Relaxed surfaces of Te5O12F6 (P-3)

Miller indices refer to the conventional cell with roughly a = 4.9 Å, c = 13.3 Å. A slab's termination, or an adsorbate's site, needn't be the most stable one. Unless it was free, the lattice is the bulk crystal's, which may come from another functional.

A (0001) slab (12 F, 24 O and 10 Te atoms), relaxed in r2SCAN+rVV10 with the first 24 atoms held:
46
Lattice="4.9047 0 0 -2.4523 4.2476 0 0 0 38.3022" pbc="T T F"
Te 0 0 12.51
O 0.663 1.417 13.588
O -1.557 2.965 13.588
O 0.893 4.113 13.588
Te 0 2.832 14.669
O -0.884 1.542 15.748
O 1.559 2.711 15.748
O -0.675 4.243 15.748
Te 2.452 1.416 16.804
F 3.306 0.215 17.889
F 0.986 1.277 17.889
F 3.065 2.755 17.889
F -0.613 1.492 20.413
F 1.466 2.971 20.413
F -0.853 4.032 20.413
Te 0 2.832 21.498
O 3.128 0.005 22.554
O 0.893 1.537 22.554
O 3.337 2.706 22.554
Te 2.452 1.416 23.634
O 1.559 0.134 24.715
O 4.009 1.283 24.715
O 1.789 2.83 24.715
Te 0 0 25.793
F -0.628 1.489 7.085
F 1.477 2.959 7.085
F -0.849 4.047 7.085
Te 0 2.832 8.175
O 3.156 0.005 9.238
O 0.879 1.511 9.238
O 3.322 2.731 9.238
Te 2.452 1.416 10.326
O 1.573 0.113 11.421
O 4.02 1.306 11.421
O 1.764 2.829 11.421
O 0.689 1.419 26.881
O -1.568 2.942 26.881
O 0.879 4.135 26.881
Te 0 2.832 27.976
O -0.87 1.517 29.064
O 1.574 2.736 29.064
O -0.704 4.242 29.064
Te 2.452 1.416 30.128
F 3.302 0.2 31.217
F 0.975 1.288 31.217
F 3.08 2.759 31.217
